Relaxed surfaces of Ba3IrO6 (C2/m)

Miller indices refer to the conventional cell with roughly a = 10.5 Å, b = 6.1 Å, c = 6.3 Å, beta = 123.3°. A slab's termination, or an adsorbate's site, needn't be the most stable one. Unless it was free, the lattice is the bulk crystal's, which may come from another functional.

A (110) slab (18 Ba, 6 Ir and 36 O atoms), relaxed in r2SCAN with the first 22 atoms held:
60
Lattice="6.3272 0 0 0.55 10.6557 0 0 0 30.7697" pbc="T T F"
Ba 3.439 1.867 12.89
Ba 0.55 7.195 12.89
O 1.567 0.527 13.995
O 5.005 5.855 13.995
Ba 0.317 3.602 14.093
Ba 3.755 8.93 14.093
O 3.046 3.971 14.349
O 6.485 9.299 14.349
O 5.311 1.302 14.533
O 2.422 6.63 14.533
Ir 0.275 0.137 15.385
Ir 3.714 5.465 15.385
O 5.005 4.3 16.237
O 2.117 9.628 16.237
O 0.943 1.631 16.421
O 4.381 6.959 16.421
Ba 3.672 2 16.677
Ba 0.783 7.328 16.677
O 2.422 5.075 16.775
O 5.861 10.403 16.775
Ba 0.55 3.735 17.88
Ba 3.989 9.063 17.88
Ba 1.2 10.306 8.313
O 1.587 4.216 9.046
O 2.767 8.267 9.041
O 6.273 1.938 9.32
Ba 3.572 2.416 9.326
Ba 6.557 6.73 9.263
O 5.43 9.387 9.259
O 5.171 4.531 9.472
O 2.441 0.117 9.899
Ir 0.325 3.589 10.295
Ir 3.848 9.074 10.408
O 4.789 7.469 11.006
O 1.726 2.743 11.322
O 0.693 5.202 11.378
O 5.319 3 11.647
Ba 3.62 5.343 11.686
O 2.391 8.648 11.66
Ba 0.269 0.245 11.759
O 4.691 10.07 11.842
O 6.175 6.187 18.927
Ba 3.72 5.358 19.011
Ba 0.369 0.259 19.084
O 4.997 2.601 19.123
O 2.147 7.61 19.111
O 3.295 0.4 19.391
O 2.263 2.859 19.447
O 6.076 8.788 19.763
Ir 0.689 7.183 20.361
Ir 3.664 2.012 20.475
O 1.546 5.484 20.87
O 5.144 1.071 21.298
Ba 0.416 3.185 21.444
O 4.042 3.663 21.45
O 5.434 6.87 21.509
Ba 4.307 9.527 21.505
O 2.4 1.385 21.723
O 1.77 7.991 21.729
Ba 3.338 5.951 22.457

A (11-1) slab (18 Ba, 6 Ir and 36 O atoms), relaxed in r2SCAN with the first 20 atoms held:
60
Lattice="8.7697 0 0 0.3968 8.7644 0 0 0 27.4166" pbc="T T F"
O 8.847 2.927 12.277
O 4.66 7.309 12.277
O 2.435 4.288 12.591
O 7.018 8.67 12.591
Ba 0.36 0.381 12.66
Ir 4.745 0.381 12.66
O 2.869 0.856 12.729
Ir 0.559 4.763 12.66
Ba 4.944 4.763 12.66
O 7.452 5.238 12.729
O 5.227 2.217 13.043
O 1.04 6.599 13.043
O 0.546 4.373 14.557
O 5.129 8.755 14.557
Ba 2.673 2.586 14.785
Ba 7.256 6.969 14.785
Ba 7.196 2.748 14.911
Ba 3.01 7.13 14.911
O 0.553 0.961 15.14
O 5.136 5.343 15.14
O 4.837 2.878 7.93
O 0.655 7.269 7.925
Ba 4.634 0.292 8.026
Ba 0.447 4.676 8.027
O 7.149 0.352 8.51
O 2.962 4.729 8.497
Ir 0.271 0.239 8.608
Ir 4.853 4.62 8.592
O 2.173 0.263 8.683
O 6.754 4.643 8.659
O 0.337 2.146 8.797
O 4.918 6.528 8.771
O 4.745 4.049 10.343
O 0.554 8.396 10.348
Ba 6.893 2.394 10.39
Ba 2.712 6.769 10.387
Ba 2.531 2.512 10.506
Ba 7.105 6.89 10.506
O 4.765 0.73 10.718
O 0.578 5.109 10.717
O 4.597 3.158 16.742
O 0.408 7.535 16.74
O 2.403 0.085 16.979
O 6.991 4.472 16.979
Ir 0.545 0.625 17.058
Ba 4.927 0.554 17.075
O 7.437 1.126 17.097
Ba 0.747 4.931 17.072
Ir 5.133 5.011 17.059
O 3.255 5.511 17.102
O 1.113 2.436 17.36
O 5.697 6.824 17.354
O 0.505 0.322 18.968
O 5.097 4.714 18.97
Ba 7.063 2.8 19.074
Ba 3.189 2.965 19.067
Ba 2.869 7.185 19.076
Ba 7.766 7.333 19.061
O 5.06 1.433 19.453
O 0.874 5.804 19.452

A (100) slab (12 Ba, 4 Ir and 24 O atoms), relaxed in r2SCAN with the first 20 atoms held:
40
Lattice="6.0724 0 0 0 6.3272 0 0 0 31.9663" pbc="T T F"
O 3.036 3.831 12.278
Ba 0 3.205 12.571
Ba 3.036 0.233 12.727
O 0 5.935 13.02
O 1.364 1.567 14.366
O 4.708 1.567 14.366
Ir 0 0.275 14.838
Ba 3.036 3.439 14.838
O 1.364 5.311 15.31
O 4.708 5.311 15.31
O 0 0.943 16.656
Ba 3.036 0.317 16.949
Ba 0 3.672 17.105
O 3.036 3.046 17.399
O 1.672 5.005 18.745
O 4.4 5.005 18.745
Ba 0 0.55 19.216
Ir 3.036 3.714 19.216
O 1.672 2.422 19.688
O 4.4 2.422 19.688
O 0.291 0.799 8.072
Ba 2.701 0.434 8.425
Ba 5.866 3.167 8.412
O 2.93 2.97 8.51
O 3.919 4.969 10.015
O 1.271 4.319 10.248
Ir 2.934 3.368 10.4
Ba 5.928 0.092 10.454
O 4.571 2.3 10.593
O 1.919 1.731 10.796
O 3.038 4.333 21.097
Ba 0.006 3.752 21.358
O 0.166 0.17 21.593
Ba 3.04 0.755 21.563
O 4.774 2.113 23.129
O 1.333 2.136 23.155
Ir 0.027 0.728 23.342
O 4.728 5.838 23.704
Ba 3.045 3.928 23.869
O 1.357 5.885 23.912

A (111) slab (24 Ba, 8 Ir and 48 O atoms), relaxed in r2SCAN with the first 32 atoms held:
80
Lattice="8.7697 0 0 0.0365 12.121 0 0 0 28.4428" pbc="T T F"
O 2.453 2.754 12.248
O 2.472 8.814 12.248
Ba 2.709 6.052 12.537
Ba 2.728 12.113 12.537
Ir 0.577 3.033 12.639
Ba 4.962 3.033 12.639
Ir 0.595 9.093 12.639
Ba 4.98 9.093 12.639
Ba 7.214 0.013 12.741
Ba 7.233 6.073 12.741
O 7.47 3.311 13.03
O 7.489 9.372 13.03
O 0.564 1.393 13.67
O 0.583 7.453 13.67
O 1.059 4.026 14.23
O 4.679 5.07 14.213
O 1.077 10.087 14.23
O 4.697 11.13 14.213
O 5.154 1.643 14.773
O 5.173 7.703 14.773
O 7.037 5.785 15.413
O 7.055 11.845 15.413
Ba 7.274 3.023 15.702
Ba 7.293 9.083 15.702
Ba 0.757 0.003 15.804
Ir 5.142 0.003 15.804
Ba 0.775 6.064 15.804
Ir 5.16 6.064 15.804
Ba 3.028 3.044 15.906
Ba 3.046 9.104 15.906
O 3.266 0.282 16.195
O 3.284 6.342 16.195
O 0.462 3.662 8.471
O 0.481 9.722 8.471
O 4.868 1.624 8.68
O 4.887 7.685 8.681
Ba 0.497 5.994 9.048
Ba 0.515 12.055 9.048
Ba 7.137 3.051 9.548
O 6.76 5.946 9.481
Ba 7.155 9.111 9.548
O 6.779 12.007 9.48
Ba 2.546 2.985 9.622
Ba 2.564 9.046 9.622
Ir 4.878 0.113 9.737
Ir 4.897 6.173 9.737
O 2.953 0.118 9.756
O 2.971 6.179 9.756
O 4.818 4.346 10.352
O 4.837 10.407 10.352
O 0.144 1.908 11.111
O 0.162 7.968 11.111
O 5.038 0.785 11.454
O 0.575 4.634 11.543
O 5.056 6.845 11.454
O 0.593 10.694 11.543
O 5.163 4.462 16.9
O 5.181 10.523 16.9
O 0.681 2.251 16.989
O 0.699 8.311 16.989
O 5.575 1.128 17.332
O 5.594 7.189 17.332
O 0.919 4.75 18.091
O 0.937 10.811 18.091
Ir 0.841 2.923 18.706
O 2.766 2.917 18.687
Ir 0.859 8.984 18.706
O 2.784 8.978 18.687
Ba 3.173 0.05 18.821
Ba 3.191 6.111 18.821
Ba 7.37 6.045 18.895
Ba 7.389 12.106 18.895
O 7.747 3.15 18.963
O 7.765 9.211 18.962
Ba 5.241 3.102 19.395
Ba 5.259 9.162 19.394
O 0.851 1.411 19.762
O 0.869 7.472 19.762
O 5.275 5.434 19.972
O 5.293 11.494 19.972

A (001) slab (12 Ba, 4 Ir and 24 O atoms), relaxed in r2SCAN with the first 18 atoms held:
40
Lattice="6.0724 0 0 0 10.4903 0 0 0 26.3625" pbc="T T F"
O 1.672 2.847 11.359
O 4.4 2.847 11.359
O 1.364 8.093 11.359
O 4.708 8.093 11.359
Ba 0 0.003 11.738
Ba 3.036 5.248 11.738
O 3.036 0.593 12.099
O 0 5.838 12.099
Ba 0 3.485 13.181
Ba 3.036 8.73 13.181
O 0 1.131 14.264
O 3.036 6.377 14.264
Ba 3.036 1.721 14.625
Ba 0 6.966 14.625
O 1.672 4.122 15.004
O 4.4 4.122 15.004
O 1.364 9.367 15.004
O 4.708 9.367 15.004
Ba 0 10.452 8.08
O 3.036 2.855 9.015
O 0 8.265 9.001
Ba 0 3.745 9.483
Ba 3.036 8.352 9.454
O 1.653 0.582 9.671
O 4.419 0.582 9.671
O 1.391 5.965 9.729
O 4.681 5.965 9.729
Ir 3.036 1.742 10.501
Ir 0 6.999 10.523
Ir 3.036 5.215 15.84
Ir 0 10.472 15.861
O 1.645 6.249 16.634
O 4.427 6.249 16.634
O 1.383 1.142 16.691
O 4.689 1.142 16.691
Ba 0 3.862 16.909
Ba 3.036 8.468 16.879
O 0 9.36 17.349
O 3.036 3.949 17.362
Ba 3.036 1.762 18.282

A (100) slab (12 Ba, 4 Ir and 24 O atoms), relaxed in r2SCAN:
40
Lattice="6.0724 0 0 0 6.3272 0 0 0 33.1564" pbc="T T F"
O 3.036 2.813 8.228
Ba 0 3.079 8.465
O 1.592 4.546 9.74
O 4.481 4.546 9.74
Ir 3.036 3.284 10.033
Ba 0 0.068 10.068
O 1.616 1.979 10.425
O 4.457 1.979 10.425
O 3.036 3.822 11.911
Ba 3.036 0.232 12.155
Ba 0 3.283 12.241
O 0 5.962 12.517
O 1.377 1.523 13.911
O 4.696 1.523 13.911
Ir 0 0.258 14.371
Ba 3.036 3.407 14.407
O 1.344 5.268 14.833
O 4.729 5.268 14.833
O 0 0.926 16.182
Ba 3.036 0.296 16.439
Ba 0 3.694 16.714
O 3.036 3.064 16.971
O 1.693 5.05 18.32
O 4.38 5.05 18.32
Ba 0 0.583 18.746
Ir 3.036 3.732 18.782
O 1.659 2.467 19.242
O 4.413 2.467 19.242
O 3.036 4.355 20.636
Ba 3.036 0.707 20.911
Ba 0 3.758 20.998
O 0 0.168 21.242
O 1.421 2.01 22.729
O 4.652 2.01 22.729
Ir 0 0.705 23.122
Ba 3.036 3.922 23.085
O 1.444 5.77 23.414
O 4.628 5.77 23.414
Ba 3.036 0.91 24.688
O 0 1.174 24.927

A (001) slab (18 Ba, 6 Ir and 36 O atoms), relaxed in r2SCAN with the first 22 atoms held:
60
Lattice="6.0724 0 0 0 10.4903 0 0 0 31.6438" pbc="T T F"
Ba 0 3.485 13.181
Ba 3.036 8.73 13.181
O 0 1.131 14.264
O 3.036 6.377 14.264
Ba 3.036 1.721 14.625
Ba 0 6.966 14.625
O 1.672 4.122 15.004
O 4.4 4.122 15.004
O 1.364 9.367 15.004
O 4.708 9.367 15.004
Ir 3.036 5.227 15.822
Ir 0 10.472 15.822
O 1.364 1.087 16.64
O 4.708 1.087 16.64
O 1.672 6.332 16.64
O 4.4 6.332 16.64
Ba 0 3.488 17.019
Ba 3.036 8.733 17.019
O 3.036 4.077 17.38
O 0 9.322 17.38
Ba 3.036 1.724 18.463
Ba 0 6.969 18.463
Ba 0 0.028 7.975
O 3.036 2.988 9.023
O 0 8.432 9.076
Ba 0 3.836 9.478
Ba 3.036 8.526 9.522
O 1.658 0.642 9.551
O 4.414 0.642 9.551
O 1.399 6.099 9.614
O 4.673 6.099 9.614
Ir 3.036 1.766 10.427
Ir 0 7.058 10.483
O 1.651 2.806 11.321
O 4.421 2.806 11.321
O 1.35 8.085 11.441
O 4.723 8.085 11.441
Ba 3.036 5.233 11.554
Ba 0 0.058 11.677
O 3.036 0.529 11.944
O 0 5.702 11.887
O 0 4.68 19.7
O 3.036 9.997 19.757
Ba 3.036 5.151 19.967
Ba 0 10.465 20.089
O 1.687 7.614 20.203
O 4.386 7.614 20.203
O 1.385 2.403 20.322
O 4.688 2.403 20.322
Ir 0 3.443 21.217
Ir 3.036 8.64 21.161
O 1.637 9.6 22.03
O 4.435 9.6 22.03
O 1.378 4.567 22.092
O 4.694 4.567 22.092
Ba 0 7.173 22.122
Ba 3.036 1.372 22.166
O 0 2.222 22.621
O 3.036 7.267 22.568
Ba 3.036 5.18 23.669

A (11-1) slab (30 Ba, 10 Ir and 60 O atoms), relaxed in r2SCAN with the first 40 atoms held:
100
Lattice="8.7697 0 0 0.3968 8.7644 0 0 0 36.1707" pbc="T T F"
O 0.546 4.373 14.557
O 5.129 8.755 14.557
Ba 2.673 2.586 14.785
Ba 7.256 6.969 14.785
Ba 7.196 2.748 14.911
Ba 3.01 7.13 14.911
O 0.553 0.961 15.14
O 5.136 5.343 15.14
O 4.642 3.117 16.654
O 0.456 7.499 16.654
O 2.417 0.096 16.968
Ir 0.54 0.571 17.037
Ba 4.925 0.571 17.037
O 7 4.478 16.968
Ba 0.739 4.953 17.037
Ir 5.124 4.953 17.037
O 7.434 1.046 17.106
O 3.247 5.429 17.106
O 1.022 2.407 17.42
O 5.605 6.79 17.42
O 0.528 0.181 18.934
O 5.111 4.564 18.934
Ba 7.238 2.777 19.162
Ba 3.051 7.159 19.162
Ba 2.991 2.938 19.288
Ba 7.575 7.32 19.288
O 5.118 1.151 19.517
O 0.932 5.533 19.517
O 0.437 3.308 21.031
O 5.021 7.69 21.031
O 6.982 0.286 21.345
O 2.795 4.668 21.345
Ba 0.721 0.761 21.414
Ir 5.105 0.761 21.414
Ir 0.919 5.144 21.414
Ba 5.304 5.144 21.414
O 3.229 1.237 21.483
O 7.812 5.619 21.483
O 5.587 2.598 21.797
O 1.401 6.98 21.797
Ba 4.637 0.231 8.007
Ba 0.451 4.613 8.006
O 4.815 2.8 8.084
O 0.626 7.182 8.087
O 7.15 0.311 8.515
O 2.964 4.694 8.51
Ir 0.269 0.205 8.637
O 2.168 0.211 8.641
Ir 4.852 4.586 8.636
O 6.752 4.593 8.644
O 0.342 2.113 8.776
O 4.926 6.495 8.776
Ba 6.883 2.36 10.4
O 4.758 4.131 10.418
Ba 2.699 6.743 10.398
O 0.576 8.516 10.419
Ba 2.549 2.459 10.491
Ba 7.135 6.841 10.489
O 4.751 0.642 10.687
O 0.568 5.023 10.687
O 8.824 2.859 12.311
O 4.638 7.241 12.311
Ir 4.737 0.326 12.615
O 2.417 4.208 12.58
Ir 0.551 4.708 12.615
O 7 8.592 12.578
O 2.864 0.808 12.716
O 7.448 5.191 12.715
Ba 0.336 0.335 12.787
Ba 4.921 4.718 12.786
O 5.243 2.158 12.976
O 1.057 6.54 12.976
O 5.09 0.376 23.307
O 0.903 4.757 23.307
Ba 3.038 2.961 23.536
Ba 7.621 7.343 23.536
Ba 7.559 3.129 23.641
Ba 3.373 7.511 23.642
O 0.925 1.28 23.903
O 5.506 5.662 23.903
O 4.942 3.505 25.512
O 0.755 7.888 25.511
O 2.764 0.425 25.748
O 7.347 4.809 25.747
Ba 5.293 0.905 25.835
Ir 0.907 0.975 25.82
O 7.802 1.493 25.841
Ba 1.106 5.287 25.834
Ir 5.489 5.358 25.82
O 3.615 5.874 25.842
O 1.486 2.788 26.1
O 6.066 7.17 26.1
O 0.858 0.688 27.731
O 5.442 5.07 27.731
Ba 7.422 3.148 27.831
Ba 3.544 3.303 27.826
Ba 3.236 7.529 27.831
Ba 8.128 7.687 27.825
O 5.421 1.776 28.212
O 1.235 6.156 28.21

A (100) slab (18 Ba, 6 Ir and 36 O atoms), relaxed in r2SCAN with the first 24 atoms held:
60
Lattice="6.0724 0 0 0 6.3272 0 0 0 40.7224" pbc="T T F"
O 1.364 5.311 15.31
O 4.708 5.311 15.31
O 0 0.943 16.656
Ba 3.036 0.317 16.949
Ba 0 3.672 17.105
O 3.036 3.046 17.399
O 1.672 5.005 18.745
O 4.4 5.005 18.745
Ba 0 0.55 19.216
Ir 3.036 3.714 19.216
O 1.672 2.422 19.688
O 4.4 2.422 19.688
O 3.036 4.381 21.034
Ba 0 3.755 21.327
Ba 3.036 0.783 21.483
O 0 0.157 21.777
O 1.364 2.117 23.123
O 4.708 2.117 23.123
Ir 0 0.825 23.594
Ba 3.036 3.989 23.594
O 1.364 5.861 24.066
O 4.708 5.861 24.066
O 0 1.493 25.412
Ba 3.036 0.867 25.706
O 0.197 0.866 8.09
Ba 2.608 0.502 8.442
Ba 5.765 3.237 8.421
O 2.91 3.057 8.527
O 3.791 5.073 10.127
O 1.179 4.365 10.246
Ir 2.857 3.422 10.425
Ba 5.831 0.172 10.478
O 4.52 2.419 10.63
O 1.867 1.758 10.763
O 2.848 3.807 12.328
Ba 0.071 3.298 12.585
Ba 2.916 0.187 12.722
O 0.033 5.953 13.02
O 4.691 1.538 14.34
O 1.348 1.583 14.381
Ir 6.065 0.282 14.839
Ba 3.055 3.423 14.855
Ba 0.099 4.139 25.926
O 2.954 3.587 26.155
O 1.879 5.633 27.627
Ba 5.97 0.935 27.825
O 4.537 5.118 27.815
Ir 2.934 4.051 28.059
O 1.31 3.026 28.249
O 4.008 2.493 28.429
O 2.897 4.467 29.966
O 6.021 0.484 30.22
Ba 5.8 4.047 30.173
Ba 2.848 0.856 30.282
O 1.13 2.285 31.931
O 4.56 2.266 31.91
Ir 5.893 0.894 32.01
O 4.532 5.951 32.289
O 1.139 5.978 32.479
Ba 2.834 4.065 32.652
